Relaxed structures from a DFT study of COOH adsorbed on Mo(110) precovered with 8.9 Cl per nm²

They can include metastable forms and reference structures, such as a clean host or a free molecule. Learned potentials proposed many of the starting structures, and made any amorphous part.

A slab (CCl10HMo64O2), relaxed in rev-vdW-DF2 with the first 32 atoms held:
78
Lattice="10.9074 0 0 -3.6358 10.2836 0 0 0 22.5" pbc="T T F"
Mo 0 0 6
Mo 2.727 0 6
Mo 5.454 0 6
Mo 8.181 0 6
Mo -0.909 2.571 6
Mo 1.818 2.571 6
Mo 4.545 2.571 6
Mo 7.272 2.571 6
Mo -1.818 5.142 6
Mo 0.909 5.142 6
Mo 3.636 5.142 6
Mo 6.363 5.142 6
Mo -2.727 7.713 6
Mo 0 7.713 6
Mo 2.727 7.713 6
Mo 5.454 7.713 6
Mo 0.909 1.285 8.226
Mo 3.636 1.285 8.226
Mo 6.363 1.285 8.226
Mo 9.089 1.285 8.226
Mo 0 3.856 8.226
Mo 2.727 3.856 8.226
Mo 5.454 3.856 8.226
Mo 8.181 3.856 8.226
Mo -0.909 6.427 8.226
Mo 1.818 6.427 8.226
Mo 4.545 6.427 8.226
Mo 7.272 6.427 8.226
Mo -1.818 8.998 8.226
Mo 0.909 8.998 8.226
Mo 3.636 8.998 8.226
Mo 6.363 8.998 8.226
Mo 7.265 2.571 10.418
Mo 9.984 2.601 10.431
Mo 6.357 5.126 10.448
Mo -1.822 5.154 10.365
Mo 0.004 7.703 10.44
Mo 1.801 10.28 10.358
Mo 8.201 0.022 10.455
Mo 1.839 2.559 10.513
Mo 4.548 2.557 10.502
Mo 0.922 5.147 10.521
Mo -2.725 7.72 10.458
Mo 2.736 7.722 10.455
Mo 5.465 7.694 10.499
Mo -0.898 10.28 10.469
Mo 7.266 10.275 10.505
Mo 3.635 5.144 10.558
Mo 6.257 1.114 12.529
Mo 0.799 1.34 12.536
Mo 8.312 3.961 12.518
Mo 3.634 8.933 12.537
Mo -0.956 6.359 12.554
Mo 7.25 6.453 12.639
Mo 0.897 9.05 12.56
Mo 9.041 1.284 12.664
Mo 2.75 3.804 12.688
Mo 5.558 3.802 12.731
Mo 0.027 3.857 12.711
Mo 4.569 6.433 12.676
Mo -1.795 9.005 12.69
Mo 6.344 9.033 12.694
Mo 3.629 1.203 12.869
Mo 1.795 6.385 12.904
Cl 7.282 2.545 14.315
O 1.329 3.751 14.376
C 1.775 4.988 14.531
Cl 0.168 7.576 14.475
Cl 5.181 0.134 14.615
Cl 1.88 0.553 14.603
Cl 4.05 3.011 14.643
Cl -1.414 4.771 14.609
Cl 5.877 5.52 14.616
Cl 7.714 8.013 14.582
Cl 3.467 7.606 14.651
Cl 9.229 0.015 14.777
O 2.083 5.197 15.819
H 2.486 6.089 15.9

A slab (CCl10HMo64O2), relaxed in rev-vdW-DF2 with the first 32 atoms held:
78
Lattice="10.9074 0 0 -3.6358 10.2836 0 0 0 22.5" pbc="T T F"
Mo 0 0 6
Mo 2.727 0 6
Mo 5.454 0 6
Mo 8.181 0 6
Mo -0.909 2.571 6
Mo 1.818 2.571 6
Mo 4.545 2.571 6
Mo 7.272 2.571 6
Mo -1.818 5.142 6
Mo 0.909 5.142 6
Mo 3.636 5.142 6
Mo 6.363 5.142 6
Mo -2.727 7.713 6
Mo 0 7.713 6
Mo 2.727 7.713 6
Mo 5.454 7.713 6
Mo 0.909 1.285 8.226
Mo 3.636 1.285 8.226
Mo 6.363 1.285 8.226
Mo 9.089 1.285 8.226
Mo 0 3.856 8.226
Mo 2.727 3.856 8.226
Mo 5.454 3.856 8.226
Mo 8.181 3.856 8.226
Mo -0.909 6.427 8.226
Mo 1.818 6.427 8.226
Mo 4.545 6.427 8.226
Mo 7.272 6.427 8.226
Mo -1.818 8.998 8.226
Mo 0.909 8.998 8.226
Mo 3.636 8.998 8.226
Mo 6.363 8.998 8.226
Mo 8.184 0.016 10.364
Mo -0.898 2.578 10.424
Mo 0.908 5.122 10.363
Mo 2.725 7.705 10.43
Mo 1.832 10.257 10.393
Mo -0.002 0.006 10.502
Mo 1.807 2.561 10.459
Mo 4.548 2.577 10.487
Mo 7.266 2.582 10.456
Mo -1.82 5.147 10.508
Mo 3.631 5.143 10.476
Mo 6.325 5.183 10.498
Mo 0.017 7.69 10.496
Mo 5.438 7.735 10.484
Mo -0.91 10.269 10.493
Mo -2.729 7.714 10.572
Mo 9.04 1.24 12.54
Mo 1.658 6.239 12.523
Mo 3.663 9.218 12.521
Mo 3.761 1.175 12.55
Mo 2.733 3.778 12.633
Mo 0.101 3.979 12.59
Mo 8.161 3.965 12.6
Mo -1.783 8.982 12.646
Mo 6.297 1.357 12.651
Mo 5.48 3.853 12.687
Mo 7.207 6.438 12.667
Mo 4.426 6.493 12.724
Mo 0.944 8.963 12.684
Mo 0.871 1.367 12.822
Mo 6.328 9.095 12.796
Mo -0.99 6.493 12.986
O 9.346 2.884 13.975
C -0.352 2.331 14.239
Cl 2.693 7.756 14.295
Cl 2.666 1.98 14.563
Cl 4.105 4.783 14.574
Cl 5.929 7.31 14.621
Cl -3.009 9.844 14.61
Cl 4.76 10.216 14.609
Cl 0.579 5.322 14.657
Cl 8.345 5.501 14.7
Cl -0.413 8.349 14.691
Cl 6.249 2.503 14.804
O -0.127 2.285 15.569
H -0.879 2.722 16.027

A slab (CCl10HMo64O2), relaxed in rev-vdW-DF2 with the first 32 atoms held:
78
Lattice="10.9074 0 0 -3.6358 10.2836 0 0 0 22.5" pbc="T T F"
Mo 0 0 6
Mo 2.727 0 6
Mo 5.454 0 6
Mo 8.181 0 6
Mo -0.909 2.571 6
Mo 1.818 2.571 6
Mo 4.545 2.571 6
Mo 7.272 2.571 6
Mo -1.818 5.142 6
Mo 0.909 5.142 6
Mo 3.636 5.142 6
Mo 6.363 5.142 6
Mo -2.727 7.713 6
Mo 0 7.713 6
Mo 2.727 7.713 6
Mo 5.454 7.713 6
Mo 0.909 1.285 8.226
Mo 3.636 1.285 8.226
Mo 6.363 1.285 8.226
Mo 9.089 1.285 8.226
Mo 0 3.856 8.226
Mo 2.727 3.856 8.226
Mo 5.454 3.856 8.226
Mo 8.181 3.856 8.226
Mo -0.909 6.427 8.226
Mo 1.818 6.427 8.226
Mo 4.545 6.427 8.226
Mo 7.272 6.427 8.226
Mo -1.818 8.998 8.226
Mo 0.909 8.998 8.226
Mo 3.636 8.998 8.226
Mo 6.363 8.998 8.226
Mo 1.81 2.565 10.341
Mo 5.463 7.723 10.342
Mo 10.903 0.003 10.434
Mo 4.529 2.581 10.447
Mo 3.636 5.138 10.411
Mo 6.351 5.147 10.426
Mo 2.756 7.708 10.421
Mo -0.928 10.279 10.449
Mo 8.172 0.002 10.512
Mo 7.26 2.577 10.54
Mo 9.987 2.567 10.518
Mo 0.902 5.14 10.513
Mo -2.719 7.727 10.463
Mo 0.001 7.715 10.53
Mo 1.825 10.276 10.511
Mo -1.797 5.125 10.554
Mo 0.981 1.457 12.545
Mo 2.549 3.719 12.513
Mo 4.622 6.609 12.499
Mo 6.246 8.891 12.523
Mo 3.635 1.258 12.605
Mo 6.311 1.321 12.646
Mo 7.277 6.418 12.623
Mo 1.019 8.949 12.626
Mo 9.163 1.271 12.747
Mo 8.107 3.886 12.663
Mo 5.346 3.951 12.703
Mo -0.94 6.44 12.706
Mo 1.859 6.416 12.692
Mo -1.9 9.098 12.734
Mo 3.535 9.065 12.811
Mo -0.057 3.964 12.955
Cl 3.527 5.232 14.277
Cl 10.863 0.035 14.364
O -0.204 5.426 14.549
C 0.723 6.358 14.469
Cl 4.947 2.273 14.56
Cl 1.49 2.851 14.643
Cl 6.788 4.847 14.61
Cl -2.293 7.409 14.589
Cl 4.991 7.938 14.6
Cl -0.223 9.807 14.574
Cl 7.422 0.428 14.674
Cl 9.259 2.951 14.656
H 1.552 7.69 15.51
O 0.906 6.965 15.653

A slab (CCl10HMo64O2), relaxed in rev-vdW-DF2 with the first 32 atoms held:
78
Lattice="10.9074 0 0 -3.6358 10.2836 0 0 0 22.5" pbc="T T F"
Mo 0 0 6
Mo 2.727 0 6
Mo 5.454 0 6
Mo 8.181 0 6
Mo -0.909 2.571 6
Mo 1.818 2.571 6
Mo 4.545 2.571 6
Mo 7.272 2.571 6
Mo -1.818 5.142 6
Mo 0.909 5.142 6
Mo 3.636 5.142 6
Mo 6.363 5.142 6
Mo -2.727 7.713 6
Mo 0 7.713 6
Mo 2.727 7.713 6
Mo 5.454 7.713 6
Mo 0.909 1.285 8.226
Mo 3.636 1.285 8.226
Mo 6.363 1.285 8.226
Mo 9.089 1.285 8.226
Mo 0 3.856 8.226
Mo 2.727 3.856 8.226
Mo 5.454 3.856 8.226
Mo 8.181 3.856 8.226
Mo -0.909 6.427 8.226
Mo 1.818 6.427 8.226
Mo 4.545 6.427 8.226
Mo 7.272 6.427 8.226
Mo -1.818 8.998 8.226
Mo 0.909 8.998 8.226
Mo 3.636 8.998 8.226
Mo 6.363 8.998 8.226
Mo 1.82 10.279 10.34
Mo 4.548 2.575 10.425
Mo 7.255 2.589 10.396
Mo 9.087 5.146 10.35
Mo -0.007 7.713 10.438
Mo 8.197 0.001 10.48
Mo -0.905 2.563 10.466
Mo 1.824 2.567 10.491
Mo 0.933 5.129 10.541
Mo 3.644 5.141 10.548
Mo 6.355 5.137 10.459
Mo -2.718 7.721 10.454
Mo 2.753 7.731 10.472
Mo 5.449 7.704 10.516
Mo -0.917 10.273 10.47
Mo -3.621 10.264 10.55
Mo 6.273 1.105 12.507
Mo 8.373 3.995 12.522
Mo 1.067 9.076 12.53
Mo 3.606 1.281 12.596
Mo 8.98 1.342 12.582
Mo -0.995 6.244 12.571
Mo 7.277 6.498 12.607
Mo 0.845 1.289 12.723
Mo 5.53 3.706 12.685
Mo 2.778 3.781 12.721
Mo 1.769 6.385 12.707
Mo 4.568 6.478 12.718
Mo 6.364 9.058 12.718
Mo 0.119 3.763 12.785
Mo -1.701 8.855 12.781
Mo 3.702 8.926 12.766
Cl 7.386 2.49 14.275
Cl 0.092 7.659 14.355
O 1.469 3.958 14.459
C 1.945 5.197 14.474
Cl 5.974 5.374 14.505
Cl 2.28 0.367 14.559
Cl 10.103 0.618 14.612
Cl 4.136 2.883 14.646
Cl -1.329 4.739 14.628
Cl 7.677 8.01 14.625
Cl 2.208 10.062 14.586
Cl 4.239 7.807 14.945
H 2.806 6.416 15.641
O 2.309 5.559 15.703

A slab (Cl10Mo64), relaxed in rev-vdW-DF2 with the first 32 atoms held:
74
Lattice="10.9074 0 0 -3.6358 10.2836 0 0 0 22.5" pbc="T T F"
Mo 0 0 6
Mo 2.727 0 6
Mo 5.454 0 6
Mo 8.181 0 6
Mo -0.909 2.571 6
Mo 1.818 2.571 6
Mo 4.545 2.571 6
Mo 7.272 2.571 6
Mo -1.818 5.142 6
Mo 0.909 5.142 6
Mo 3.636 5.142 6
Mo 6.363 5.142 6
Mo -2.727 7.713 6
Mo 0 7.713 6
Mo 2.727 7.713 6
Mo 5.454 7.713 6
Mo 0.909 1.285 8.226
Mo 3.636 1.285 8.226
Mo 6.363 1.285 8.226
Mo 9.089 1.285 8.226
Mo 0 3.856 8.226
Mo 2.727 3.856 8.226
Mo 5.454 3.856 8.226
Mo 8.181 3.856 8.226
Mo -0.909 6.427 8.226
Mo 1.818 6.427 8.226
Mo 4.545 6.427 8.226
Mo 7.272 6.427 8.226
Mo -1.818 8.998 8.226
Mo 0.909 8.998 8.226
Mo 3.636 8.998 8.226
Mo 6.363 8.998 8.226
Mo 10.899 0.005 10.356
Mo 1.829 2.571 10.435
Mo 0.932 5.14 10.439
Mo 3.653 5.13 10.361
Mo 2.737 7.692 10.439
Mo 5.457 7.703 10.434
Mo 2.707 0.009 10.502
Mo 5.441 0.011 10.503
Mo -0.898 2.587 10.469
Mo 4.533 2.562 10.469
Mo 7.278 2.567 10.533
Mo 6.368 5.156 10.469
Mo 9.075 5.151 10.504
Mo -0.033 7.736 10.494
Mo 8.166 7.729 10.502
Mo 4.534 10.269 10.47
Mo 0.828 1.109 12.53
Mo 2.795 4.008 12.549
Mo 4.425 6.313 12.548
Mo 6.501 9.132 12.53
Mo -0.804 6.357 12.591
Mo 1.012 8.922 12.591
Mo 6.345 1.276 12.656
Mo 9.025 1.334 12.731
Mo 0.005 3.812 12.65
Mo 5.464 3.851 12.66
Mo 8.184 3.877 12.657
Mo 1.713 6.501 12.661
Mo 3.679 9.008 12.652
Mo 3.559 1.341 12.755
Mo 7.192 6.481 12.754
Mo -1.767 8.963 12.91
Cl 1.852 2.56 14.347
Cl 5.471 7.686 14.348
Cl 7.603 0.283 14.619
Cl 5.082 2.228 14.609
Cl 9.542 3.027 14.62
Cl 6.865 4.751 14.611
Cl 2.937 5.635 14.611
Cl -1.92 7.078 14.638
Cl -0.04 9.734 14.638
Cl -3.301 10.047 14.639
